Relaxed structures from a DFT study of Si on N's site next to a vacancy of N in Si3N4 (P63/m)

They can include metastable forms and reference structures, such as a clean host or a free molecule. Learned potentials proposed many of the starting structures, and made any amorphous part.

A periodic cell (N94Si73, charge +1, net moment 1 μB), relaxed in HSE06:
167
Lattice="0 -13.1593 0 11.3963 -6.5797 0 -3.7988 6.5797 11.6104" pbc="T T T"
N 8.988 -11.182 0.645
N 8.609 -15.32 0.712
Si 5.387 -14.688 0.718
Si 10.007 -14.307 0.695
N 5.17 -12.973 0.714
N 1.372 -11.187 0.732
Si -0.2 -10.466 0.698
N -0.01 -8.756 0.664
N 4.814 -8.768 0.734
Si 1.571 -8.088 0.697
N 1.387 -6.368 0.718
N 9.002 -6.354 0.73
N 5.168 -4.592 0.718
Si 3.575 -3.912 0.723
N 1.061 -2.218 0.714
N 3.802 -2.203 0.733
Si 2.432 -1.16 0.727
Si 7.399 -10.518 0.757
Si 9.204 -8.077 0.759
Si 6.211 -7.739 0.756
N 7.606 -8.781 0.886
N 10.387 -17.499 2.148
Si 9.748 -11.648 2.12
N 2.373 -8.566 2.145
Si 8.998 -5.354 2.148
Si 7.808 -15.808 2.169
N 6.225 -15.123 2.172
N 2.377 -13.371 2.179
N 9.971 -13.365 2.162
Si 5.175 -12.045 2.179
Si 2.205 -11.648 2.181
N 6.678 -11.179 2.198
N 3.805 -10.981 2.175
Si 3.948 -9.267 2.152
N 10.148 -8.45 2.168
N 6.121 -6.749 2.176
Si 1.35 -5.435 2.176
Si 5.999 -5.018 2.168
N -0.05 -4.392 2.201
N 2.755 -4.418 2.172
N 7.594 -4.362 2.17
Si 0.268 -2.693 2.17
N 8.608 -15.307 3.625
Si 5.382 -14.708 3.625
Si 10.016 -14.306 3.621
N 5.139 -13.001 3.618
N 1.369 -11.194 3.634
Si 7.757 -11.048 3.615
Si -0.208 -10.471 3.623
N -0.008 -8.76 3.619
N 4.633 -8.697 3.612
Si 1.581 -8.103 3.62
Si 5.96 -7.632 3.636
N 1.397 -6.381 3.627
N 9.146 -6.221 3.616
N 5.162 -4.565 3.615
Si 3.558 -3.908 3.624
N 1.091 -2.23 3.621
N 3.798 -2.207 3.634
Si 2.444 -1.151 3.63
Si 9.526 -7.876 3.657
Si 7.688 -8.908 4.183
Si 5.158 -12.085 5.077
Si 2.205 -11.652 5.086
N 6.701 -11.313 5.071
N 3.812 -10.99 5.079
Si 3.951 -9.277 5.076
N 2.383 -8.568 5.092
N -1.414 -6.787 5.084
N 6.048 -6.699 5.087
Si 1.37 -5.442 5.08
Si 8.99 -5.348 5.084
Si -1.603 -5.073 5.142
Si 5.984 -4.979 5.077
N -0.02 -4.386 5.072
N 2.765 -4.414 5.085
N 7.59 -4.355 5.076
Si 0.336 -2.695 5.104
Si 7.81 -2.641 5.081
N 6.224 -1.959 5.085
N -1.105 -1.782 5.129
N 2.38 -0.216 5.091
N -1.009 2.231 5.097
N 7.632 -8.809 6.118
N 8.609 -15.318 6.539
N 1.378 -11.192 6.538
Si 7.408 -10.625 6.484
Si -0.198 -10.471 6.546
N 4.828 -8.789 6.505
Si 1.577 -8.094 6.543
Si -1.383 -7.732 6.549
Si 6.167 -7.708 6.468
N 1.401 -6.372 6.536
N 8.979 -6.353 6.513
N 5.168 -4.562 6.535
Si 3.569 -3.902 6.542
N 3.81 -2.202 6.542
Si -2.099 -1.462 6.487
Si 5.392 -1.538 6.549
N 5.14 -12.99 6.555
N 9.017 -11.177 6.611
N -0.005 -8.761 6.556
N 1.115 -2.243 6.573
Si 2.454 -1.151 6.553
N 6.58 -10.986 7.947
N 6.214 -6.805 7.932
Si 5.161 -12.018 7.978
N 3.798 -10.967 7.982
Si 4.01 -9.259 7.976
N 2.434 -8.543 7.979
N -1.398 -6.788 8.001
Si 1.392 -5.432 7.994
Si -1.557 -5.07 8.04
Si 6.011 -5.058 7.954
N 0.018 -4.39 8.004
N 2.788 -4.416 7.996
N 7.598 -4.386 7.972
Si 0.241 -2.684 7.991
Si 7.809 -2.669 7.99
N -1.358 -1.961 7.954
N 6.229 -1.97 8.001
N 2.398 -0.207 8.002
Si -2.42 1.164 7.982
Si 2.209 1.514 7.99
N -1.014 2.171 7.984
N 7.608 -8.78 9.315
Si 7.393 -10.496 9.408
N 0.006 -8.78 9.441
N 4.824 -8.757 9.418
Si 1.595 -8.101 9.435
Si -1.374 -7.743 9.447
Si 6.223 -7.743 9.398
N 1.414 -6.378 9.44
N 5.173 -4.63 9.401
Si 3.592 -3.916 9.447
N 1.019 -2.167 9.445
Si -2.199 -1.515 9.409
N -2.394 0.202 9.421
N 5.215 0.207 9.435
N 1.376 1.958 9.439
Si -0.205 2.665 9.439
N -2.779 4.405 9.437
N -2.422 -4.612 9.457
N 3.806 -2.199 9.474
Si 5.395 -1.518 9.451
Si 2.426 -1.156 9.454
N 6.202 -6.791 10.845
Si 6.025 -5.068 10.833
Si 5.181 -11.999 10.878
N 3.801 -10.966 10.88
N 6.581 -10.972 10.862
Si 4.01 -9.252 10.874
N 2.43 -8.552 10.88
N -1.409 -6.789 10.893
Si 1.377 -5.429 10.891
Si -1.588 -5.067 10.904
N -0.003 -4.387 10.887
N 2.778 -4.397 10.905
N 7.605 -4.387 10.866
Si 0.209 -2.675 10.885
Si 7.813 -2.674 10.887
N -1.377 -1.964 10.866
N 6.225 -1.962 10.91
N 2.406 -0.215 10.911
Si -2.417 1.153 10.875
Si 2.211 1.515 10.891
N -1.014 2.16 10.881

A periodic cell (N94Si73), relaxed in HSE06:
167
Lattice="0 -13.1593 0 11.3963 -6.5797 0 -3.7988 6.5797 11.6104" pbc="T T T"
N 1.431 -6.382 0.601
N 8.617 -15.375 0.702
Si 5.409 -14.711 0.726
Si 9.942 -14.274 0.718
N 5.25 -12.986 0.74
N 1.368 -11.217 0.747
N 8.964 -11.061 0.661
Si 7.362 -10.441 0.712
N 4.818 -8.761 0.726
N 7.58 -8.735 0.734
Si 1.592 -8.107 0.747
Si 9.18 -8.086 0.724
Si 6.197 -7.713 0.73
N 9.01 -6.362 0.727
N 5.176 -4.615 0.72
Si 3.588 -3.932 0.71
N 1.024 -2.167 0.72
N 3.815 -2.223 0.711
Si 2.443 -1.182 0.712
Si -0.206 -10.467 0.758
N -0.034 -8.724 0.856
Si 1.304 -5.408 2.021
N 9.615 -13.244 2.061
Si 9.735 -11.523 2.127
N 2.422 -8.769 2.131
N -0.051 -4.33 2.091
N 10.401 -17.572 2.199
Si 7.845 -15.835 2.176
N 6.246 -15.161 2.182
N 2.441 -13.422 2.165
Si 5.235 -12.057 2.195
Si 2.262 -11.71 2.161
N 3.852 -11.041 2.184
N 6.598 -10.983 2.179
Si 4.045 -9.33 2.166
N 10.015 -8.513 2.179
N 6.164 -6.772 2.181
Si 8.99 -5.422 2.179
Si 6.011 -5.048 2.176
N 2.758 -4.449 2.158
N 7.611 -4.383 2.187
Si 0.198 -2.633 2.167
N 8.7 -15.306 3.627
Si 5.401 -14.732 3.633
Si 9.83 -13.967 3.627
N 5.273 -13.005 3.641
N 1.44 -11.375 3.632
N 8.981 -11.081 3.632
Si -0.109 -10.55 3.625
Si 7.371 -10.449 3.637
Si 1.474 -8.792 3.625
N 4.823 -8.793 3.628
N 7.58 -8.742 3.633
Si 9.174 -8.083 3.628
Si 6.191 -7.723 3.628
Si 0.684 -6.801 3.625
N 9.002 -6.367 3.62
N 5.162 -4.611 3.623
Si 3.556 -3.951 3.623
N 1.011 -2.174 3.632
N 3.803 -2.239 3.628
Si 2.436 -1.186 3.632
Si 5.234 -12.057 5.089
Si 2.262 -11.711 5.103
N 3.852 -11.042 5.084
N 6.598 -10.983 5.097
Si 4.045 -9.331 5.09
N 2.423 -8.77 5.12
N 6.164 -6.772 5.074
Si 8.991 -5.421 5.058
Si 6.012 -5.048 5.069
Si -1.662 -4.943 5.138
N 2.756 -4.45 5.086
N 7.612 -4.382 5.055
Si 7.845 -2.675 5.079
Si 0.197 -2.634 5.096
N 6.247 -1.999 5.084
N -1.383 -1.936 5.078
N 2.44 -0.263 5.1
N -0.993 2.168 5.052
N 9.616 -13.243 5.193
Si 1.303 -5.408 5.23
N -0.052 -4.33 5.174
N -0.032 -8.723 6.393
N 5.249 -12.983 6.55
N 1.371 -11.216 6.518
Si -0.202 -10.466 6.493
N 4.819 -8.764 6.529
N 7.578 -8.736 6.538
Si 1.594 -8.108 6.503
Si 9.178 -8.088 6.532
Si -1.451 -7.694 6.535
Si 6.196 -7.713 6.526
N 9.012 -6.364 6.506
N 5.176 -4.613 6.521
Si 3.586 -3.932 6.534
N 1.02 -2.166 6.546
N 3.815 -2.223 6.54
Si 5.409 -1.549 6.539
N 8.62 -15.374 6.551
N 8.962 -11.064 6.605
Si 7.36 -10.442 6.565
N 1.429 -6.384 6.648
Si 2.442 -1.183 6.553
Si -2.407 1.166 7.941
N -1.012 2.203 7.948
Si 5.181 -12.012 7.989
N 3.797 -10.979 7.971
N 6.562 -10.964 8.007
Si 3.998 -9.262 7.974
N 2.408 -8.57 7.975
N -1.435 -6.764 7.992
N 6.165 -6.778 7.98
Si 6.004 -5.057 7.975
Si -1.597 -5.032 8.013
N 0.005 -4.387 8.029
N 2.78 -4.397 7.997
N 7.597 -4.396 7.972
Si 0.207 -2.67 7.993
Si 7.808 -2.688 7.994
N -1.376 -1.965 7.979
N 6.228 -1.986 7.998
N 2.406 -0.213 7.989
Si 2.205 1.51 7.976
Si 1.388 -5.425 8.06
N -0.001 -8.761 9.392
N 4.807 -8.757 9.422
Si 1.595 -8.102 9.43
Si -1.383 -7.725 9.43
Si 6.2 -7.725 9.428
N 5.168 -4.593 9.416
Si 3.586 -3.893 9.439
N 1.009 -2.169 9.444
N 3.799 -2.182 9.448
Si -2.209 -1.514 9.43
Si 5.394 -1.515 9.441
Si 2.413 -1.153 9.444
N -2.375 0.208 9.373
N 5.225 0.209 9.443
N 1.37 1.968 9.421
Si -0.206 2.685 9.405
N -2.777 4.406 9.436
Si 7.38 -10.472 9.457
N 7.589 -8.756 9.461
N 1.422 -6.382 9.486
N -2.437 -4.604 9.464
N 7.605 -4.384 10.85
Si -2.407 1.159 10.802
Si 5.188 -11.998 10.89
N 3.797 -10.98 10.871
N 6.58 -10.957 10.912
Si 4.006 -9.273 10.869
N 2.423 -8.578 10.876
N -1.392 -6.791 10.887
N 6.157 -6.765 10.87
Si 1.382 -5.432 10.922
Si -1.596 -5.067 10.903
Si 6.003 -5.031 10.863
N -0.003 -4.397 10.914
N 2.763 -4.386 10.886
Si 0.198 -2.679 10.892
Si 7.809 -2.668 10.884
N -1.394 -1.987 10.884
N 6.23 -1.955 10.891
N 2.372 -0.199 10.886
Si 2.204 1.52 10.875
N -1.013 2.185 10.852

A periodic cell (N94Si73, charge -2), relaxed in HSE06:
167
Lattice="0 -13.1593 0 11.3963 -6.5797 0 -3.7988 6.5797 11.6104" pbc="T T T"
N 1.265 -6.479 0.505
Si 11.158 -17.114 0.715
N 8.592 -15.333 0.73
Si 5.317 -14.751 0.745
Si 10.011 -14.325 0.72
N 5.199 -13.003 0.737
N 1.342 -11.244 0.708
N 8.982 -11.189 0.732
Si 7.396 -10.492 0.744
N -0.047 -8.829 0.701
N 4.812 -8.766 0.715
N 7.586 -8.775 0.742
Si 1.546 -8.163 0.663
Si 9.175 -8.101 0.725
Si 6.201 -7.729 0.744
N 8.966 -6.383 0.715
N 3.721 -2.247 0.745
N 0.988 -2.142 0.717
Si 2.408 -1.154 0.73
N 5.036 -4.655 0.787
Si 3.332 -4.004 0.864
Si 1.515 -5.272 1.783
Si 4.004 -9.31 2.148
N 2.358 -8.822 2.051
N 0.024 -4.353 2.106
N 10.358 -17.614 2.167
Si 7.785 -15.839 2.18
N 6.201 -15.147 2.187
N 2.382 -13.36 2.177
N 10 -13.369 2.171
Si 5.206 -12.046 2.182
Si 2.213 -11.639 2.164
Si 9.856 -11.637 2.171
N 3.827 -11.022 2.175
N 6.596 -11.004 2.184
N 10.009 -8.532 2.177
N 6.174 -6.781 2.197
Si 8.931 -5.438 2.167
Si 5.942 -5.044 2.217
N 7.564 -4.393 2.167
Si 0.201 -2.649 2.172
Si 2.544 -6.271 3.43
N 8.609 -15.333 3.624
Si 10.027 -14.324 3.616
N 5.276 -12.953 3.641
N 1.373 -11.207 3.622
N 9.004 -11.18 3.621
Si -0.221 -10.527 3.608
Si 7.408 -10.491 3.628
N -0.028 -8.821 3.604
N 4.804 -8.793 3.615
N 7.583 -8.772 3.635
Si 1.609 -8.243 3.558
Si 9.175 -8.099 3.626
Si 6.186 -7.734 3.637
N 8.98 -6.378 3.619
Si 3.562 -3.867 3.613
N 1.018 -2.143 3.616
Si 2.435 -1.133 3.641
Si 5.401 -14.679 3.658
N 5.235 -4.513 3.693
N 3.823 -2.107 3.721
Si 5.211 -12.007 5.076
Si 2.216 -11.628 5.085
N 3.823 -10.996 5.076
N 6.605 -10.982 5.08
Si 4.004 -9.283 5.08
N 2.38 -8.726 5.104
N -1.385 -6.783 5.064
N 6.175 -6.777 5.09
Si 8.98 -5.429 5.062
Si 1.509 -5.319 5.123
Si -1.55 -5.053 5.073
Si 6.012 -5.036 5.108
N 0.022 -4.372 5.1
N 7.62 -4.383 5.107
Si 0.239 -2.666 5.076
Si 7.822 -2.67 5.087
N -1.366 -1.971 5.063
N 6.256 -1.949 5.11
N 2.379 -0.187 5.097
N -1.007 2.152 5.066
N 2.759 -4.115 5.225
N 8.633 -15.323 6.534
N 5.247 -12.928 6.535
N 1.376 -11.195 6.539
N 8.984 -11.193 6.525
Si -0.197 -10.476 6.506
Si 7.402 -10.486 6.532
N 0.007 -8.761 6.514
N 4.814 -8.758 6.529
N 7.597 -8.77 6.531
Si 1.603 -8.086 6.507
Si 9.193 -8.106 6.509
Si -1.362 -7.723 6.524
Si 6.211 -7.731 6.532
N 9.008 -6.386 6.495
N 1.011 -2.126 6.541
Si 2.428 -1.126 6.549
N 1.462 -6.355 6.568
N 5.185 -4.58 6.568
Si 3.622 -3.813 6.61
N 3.841 -2.108 6.645
Si 5.424 -1.484 6.553
Si -2.407 1.158 7.925
N -1.016 2.187 7.935
Si 5.176 -11.994 7.982
N 3.797 -10.961 7.985
N 6.583 -10.984 7.979
Si 3.996 -9.248 7.981
N 2.42 -8.547 7.983
N -1.401 -6.777 7.978
N 6.171 -6.786 7.988
Si 1.411 -5.42 8.006
Si -1.576 -5.054 7.979
Si 6.012 -5.055 8.001
N 0.016 -4.385 7.996
N 2.791 -4.37 8.039
N 7.607 -4.384 7.973
Si 0.219 -2.669 7.976
Si 7.825 -2.67 7.984
N -1.38 -1.998 7.954
N 6.251 -1.949 8.003
N 2.385 -0.188 8.009
Si 2.203 1.529 8
N -2.4 0.18 9.327
Si 7.377 -10.496 9.436
N -0.002 -8.766 9.407
N 4.795 -8.764 9.444
N 7.579 -8.781 9.427
Si 1.584 -8.103 9.434
Si -1.374 -7.732 9.429
Si 6.197 -7.741 9.437
N -2.433 -4.62 9.428
N 1.017 -2.17 9.433
Si -2.221 -1.535 9.393
Si 5.388 -1.514 9.442
N 5.18 0.208 9.428
N 1.365 1.979 9.439
Si -0.22 2.678 9.406
N -2.777 4.415 9.434
N 1.425 -6.377 9.455
N 5.175 -4.601 9.45
Si 3.589 -3.9 9.479
N 3.797 -2.184 9.484
Si 2.415 -1.142 9.454
N 7.596 -4.393 10.84
N -1.39 -2.022 10.826
Si -2.415 1.132 10.765
N -1.036 2.159 10.786
N 3.738 -10.972 10.913
N 6.545 -11.012 10.87
Si 3.974 -9.26 10.897
N 2.384 -8.578 10.897
N -1.398 -6.789 10.878
N 6.146 -6.793 10.88
Si 1.379 -5.451 10.912
Si -1.594 -5.072 10.879
Si 6.012 -5.066 10.891
N 0.002 -4.403 10.894
N 2.78 -4.421 10.919
Si 0.203 -2.686 10.873
Si 7.809 -2.681 10.879
N 6.223 -1.966 10.889
N 2.362 -0.198 10.906
Si 5.122 1.151 10.881
Si 2.117 1.527 10.939

A periodic cell (N94Si73, charge +1, net moment 1 μB), relaxed in DD-r2SCAN (24.8% exact exchange):
167
Lattice="0 -13.1054 0 11.3496 -6.5527 0 -3.7832 6.5527 11.5686" pbc="T T T"
N 8.951 -11.137 0.643
N 8.571 -15.258 0.709
Si 5.362 -14.624 0.715
Si 9.964 -14.251 0.693
N 5.147 -12.917 0.711
N 1.367 -11.143 0.729
Si -0.199 -10.424 0.696
N -0.011 -8.72 0.662
N 4.791 -8.734 0.731
Si 1.563 -8.052 0.695
N 1.38 -6.34 0.715
N 8.963 -6.325 0.727
N 5.148 -4.575 0.715
Si 3.562 -3.897 0.72
N 1.053 -2.21 0.711
N 3.785 -2.195 0.73
Si 2.419 -1.158 0.724
Si 7.369 -10.475 0.752
Si 9.165 -8.041 0.756
Si 6.183 -7.709 0.753
N 7.574 -8.745 0.88
N 10.345 -17.426 2.14
Si 9.709 -11.603 2.111
Si 3.929 -9.229 2.144
N 2.36 -8.53 2.138
Si 8.96 -5.329 2.14
Si 7.772 -15.742 2.161
N 6.196 -15.059 2.164
N 2.366 -13.319 2.171
N 9.93 -13.312 2.154
Si 5.152 -11.993 2.17
Si 2.195 -11.604 2.173
N 6.648 -11.131 2.187
N 3.786 -10.936 2.166
N 10.105 -8.411 2.16
N 6.094 -6.723 2.168
Si 1.345 -5.411 2.168
Si 5.975 -4.999 2.16
N -0.051 -4.374 2.193
N 2.745 -4.398 2.164
N 7.562 -4.344 2.162
Si 0.263 -2.681 2.162
N 8.569 -15.245 3.612
Si 5.357 -14.644 3.612
Si 9.973 -14.249 3.608
N 5.116 -12.945 3.605
N 1.363 -11.15 3.62
Si 7.722 -11.005 3.6
Si -0.206 -10.428 3.61
N -0.009 -8.723 3.606
N 4.612 -8.663 3.599
Si 1.572 -8.067 3.607
Si 9.487 -7.839 3.643
Si 5.932 -7.602 3.621
N 1.39 -6.352 3.613
N 9.106 -6.193 3.603
N 5.143 -4.547 3.602
Si 3.546 -3.893 3.61
N 1.083 -2.223 3.608
N 3.781 -2.199 3.62
Si 2.431 -1.15 3.617
Si 7.657 -8.872 4.165
Si 5.137 -12.033 5.059
Si 2.194 -11.608 5.067
N 6.675 -11.267 5.055
N 3.794 -10.945 5.06
Si 3.932 -9.24 5.057
N 2.37 -8.532 5.073
N -1.408 -6.762 5.067
N 6.022 -6.675 5.068
Si 1.366 -5.418 5.061
Si 8.953 -5.323 5.066
Si -1.594 -5.055 5.127
Si 5.96 -4.962 5.058
N -0.019 -4.367 5.055
N 2.756 -4.395 5.066
N 7.557 -4.336 5.057
Si 0.331 -2.682 5.085
Si 7.773 -2.629 5.062
N 6.195 -1.948 5.067
N -1.103 -1.77 5.111
N 2.368 -0.218 5.072
N -1.005 2.223 5.078
N 7.6 -8.774 6.096
Si 6.139 -7.678 6.445
N 8.571 -15.256 6.515
N 5.118 -12.933 6.531
N 1.372 -11.147 6.514
Si 7.379 -10.582 6.463
Si -0.196 -10.429 6.522
N 4.806 -8.755 6.481
N -0.006 -8.726 6.532
Si 1.569 -8.059 6.518
Si -1.38 -7.703 6.525
N 1.394 -6.344 6.512
N 8.94 -6.325 6.49
N 5.149 -4.545 6.511
Si 3.557 -3.887 6.518
N 1.106 -2.235 6.549
N 3.793 -2.193 6.518
Si -2.092 -1.453 6.465
Si 5.367 -1.529 6.525
Si 2.441 -1.15 6.53
N 8.981 -11.132 6.588
Si 5.14 -11.967 7.949
N 6.553 -10.94 7.919
Si 3.989 -9.221 7.947
N 6.188 -6.779 7.903
Si 5.986 -5.04 7.925
N 7.566 -4.367 7.944
N -1.356 -1.952 7.925
N 3.78 -10.922 7.954
N 2.421 -8.507 7.95
N -1.394 -6.762 7.972
Si 1.387 -5.408 7.964
Si -1.551 -5.052 8.011
N 0.017 -4.372 7.976
N 2.777 -4.396 7.967
Si 0.237 -2.673 7.962
Si 7.773 -2.658 7.96
N 6.2 -1.961 7.971
N 2.387 -0.209 7.973
Si -2.41 1.161 7.953
Si 2.199 1.505 7.961
N -1.009 2.163 7.955
N 7.576 -8.744 9.284
Si 7.364 -10.454 9.375
N 0.005 -8.744 9.407
N 4.801 -8.723 9.384
Si 1.586 -8.065 9.401
Si -1.371 -7.713 9.412
Si 6.195 -7.713 9.364
N 1.407 -6.35 9.405
N -2.411 -4.594 9.423
N 5.153 -4.612 9.367
Si 3.579 -3.9 9.412
N 1.012 -2.16 9.411
N 3.789 -2.19 9.439
Si -2.192 -1.506 9.375
Si 5.371 -1.509 9.417
Si 2.413 -1.153 9.42
N -2.385 0.204 9.387
N 5.192 0.208 9.401
N 1.371 1.948 9.405
Si -0.203 2.654 9.404
N -2.771 4.385 9.403
Si 5.16 -11.947 10.839
N 3.784 -10.92 10.84
N 6.554 -10.926 10.823
Si 3.99 -9.213 10.835
N 2.417 -8.516 10.84
N 6.176 -6.766 10.806
Si 5.999 -5.049 10.795
N -0.004 -4.369 10.848
N 7.572 -4.37 10.827
Si 0.204 -2.664 10.845
Si 7.777 -2.663 10.848
N -1.375 -1.955 10.827
Si -2.407 1.151 10.835
N -1.01 2.152 10.841
N -1.405 -6.764 10.853
Si 1.371 -5.405 10.851
Si -1.583 -5.049 10.865
N 2.766 -4.378 10.864
N 6.196 -1.953 10.87
N 2.395 -0.217 10.871
Si 2.202 1.506 10.851

A periodic cell (N94Si73), relaxed in DD-r2SCAN (24.8% exact exchange):
167
Lattice="0 -13.1054 0 11.3496 -6.5527 0 -3.7832 6.5527 11.5686" pbc="T T T"
N 1.42 -6.352 0.596
N 8.575 -15.312 0.697
Si 5.382 -14.646 0.722
Si 9.894 -14.216 0.712
N 5.224 -12.929 0.735
N 1.36 -11.17 0.743
N 8.925 -11.014 0.656
Si 7.331 -10.396 0.707
N 4.792 -8.724 0.722
N 7.545 -8.697 0.729
Si 1.58 -8.07 0.74
Si 9.137 -8.047 0.72
Si 6.166 -7.681 0.725
N 8.969 -6.331 0.722
N 5.153 -4.595 0.715
Si 3.572 -3.915 0.705
N 1.013 -2.157 0.715
N 3.796 -2.212 0.707
Si 2.428 -1.178 0.707
Si -0.207 -10.423 0.753
N -0.039 -8.685 0.847
Si 1.296 -5.381 2.011
N 9.569 -13.188 2.051
Si 9.691 -11.475 2.115
N 2.405 -8.73 2.12
N 2.744 -4.427 2.148
N -0.056 -4.31 2.081
N 10.357 -17.496 2.189
Si 7.807 -15.768 2.166
N 6.216 -15.095 2.172
N 2.429 -13.369 2.154
Si 5.211 -12.003 2.185
Si 2.25 -11.666 2.152
N 3.832 -10.994 2.174
N 6.569 -10.934 2.169
Si 4.02 -9.289 2.156
N 9.968 -8.474 2.169
N 6.135 -6.745 2.171
Si 8.951 -5.395 2.169
Si 5.983 -5.029 2.166
N 7.576 -4.363 2.177
Si 0.19 -2.62 2.157
N 8.66 -15.242 3.612
Si 5.375 -14.666 3.618
Si 9.78 -13.904 3.612
N 5.246 -12.946 3.626
N 1.431 -11.336 3.617
N 8.943 -11.034 3.617
Si -0.106 -10.511 3.61
Si 7.34 -10.404 3.622
N 4.796 -8.755 3.613
Si 1.463 -8.749 3.61
N 7.545 -8.704 3.618
Si 9.132 -8.044 3.613
Si 6.159 -7.692 3.613
Si 0.677 -6.766 3.611
N 8.962 -6.336 3.604
N 5.139 -4.592 3.607
Si 3.54 -3.934 3.608
N 1.001 -2.165 3.617
N 3.784 -2.229 3.613
Si 2.422 -1.183 3.617
Si 8.952 -5.394 5.037
Si 5.984 -5.028 5.048
N 7.577 -4.362 5.035
N -0.99 2.163 5.032
Si 5.21 -12.003 5.069
Si 2.25 -11.666 5.082
N 3.832 -10.994 5.063
N 6.569 -10.934 5.076
Si 4.02 -9.29 5.07
N 2.405 -8.731 5.101
N 6.135 -6.745 5.054
Si -1.66 -4.922 5.119
N 2.742 -4.428 5.066
Si 7.807 -2.661 5.058
Si 0.19 -2.62 5.076
N 6.216 -1.987 5.063
N -1.383 -1.924 5.057
N 2.428 -0.264 5.08
N 9.57 -13.188 5.174
Si 1.295 -5.381 5.211
N -0.057 -4.31 5.154
N -0.037 -8.685 6.372
N 8.578 -15.31 6.526
N 5.223 -12.925 6.524
N 1.364 -11.17 6.492
Si -0.203 -10.422 6.468
Si 7.328 -10.397 6.539
N 4.792 -8.727 6.504
N 7.543 -8.697 6.512
Si 1.582 -8.07 6.48
Si 9.136 -8.049 6.506
Si -1.452 -7.662 6.51
Si 6.164 -7.681 6.501
N 8.971 -6.332 6.48
N 5.153 -4.594 6.495
Si 3.571 -3.915 6.509
N 1.01 -2.157 6.521
N 3.796 -2.212 6.515
Si 5.382 -1.538 6.514
Si 2.427 -1.179 6.527
N 8.922 -11.017 6.58
N 1.419 -6.353 6.623
N 3.777 -10.932 7.94
Si 3.975 -9.222 7.943
N 2.392 -8.532 7.945
N 6.136 -6.751 7.949
Si 5.976 -5.036 7.944
N 7.562 -4.376 7.941
N -1.377 -1.953 7.948
Si -2.4 1.165 7.91
Si 2.193 1.503 7.945
N -1.011 2.197 7.918
Si 5.158 -11.959 7.958
N 6.532 -10.915 7.976
N -1.434 -6.736 7.962
Si 1.38 -5.398 8.029
Si -1.595 -5.011 7.983
N 0 -4.366 7.998
N 2.766 -4.375 7.967
Si 0.199 -2.656 7.962
Si 7.769 -2.675 7.963
N 6.197 -1.975 7.968
N 2.392 -0.213 7.958
N -2.37 0.212 9.337
Si 7.348 -10.427 9.421
N -0.005 -8.723 9.358
N 4.781 -8.721 9.387
N 7.553 -8.718 9.424
Si 1.583 -8.065 9.395
Si -1.383 -7.694 9.394
Si 6.168 -7.693 9.392
N 1.411 -6.351 9.45
N -2.429 -4.584 9.429
N 5.145 -4.573 9.38
Si 3.57 -3.875 9.403
N 0.999 -2.159 9.408
N 3.78 -2.171 9.412
Si -2.206 -1.503 9.393
Si 5.366 -1.505 9.405
Si 2.398 -1.148 9.408
N 5.199 0.213 9.406
N 1.362 1.96 9.385
Si -0.207 2.676 9.37
N -2.772 4.389 9.4
Si 5.164 -11.945 10.849
N 3.777 -10.933 10.829
Si 3.982 -9.233 10.827
N 2.407 -8.539 10.835
N -1.39 -6.763 10.846
N 6.126 -6.737 10.829
Si 5.975 -5.01 10.821
N 2.749 -4.364 10.844
N 7.569 -4.364 10.808
Si 0.19 -2.666 10.85
Si 7.77 -2.655 10.842
N -1.394 -1.977 10.841
N 2.358 -0.199 10.845
Si -2.401 1.159 10.761
Si 2.192 1.513 10.833
N -1.011 2.179 10.811
N 6.55 -10.909 10.871
Si 1.374 -5.406 10.88
Si -1.593 -5.047 10.862
N -0.007 -4.377 10.873
N 6.198 -1.944 10.85
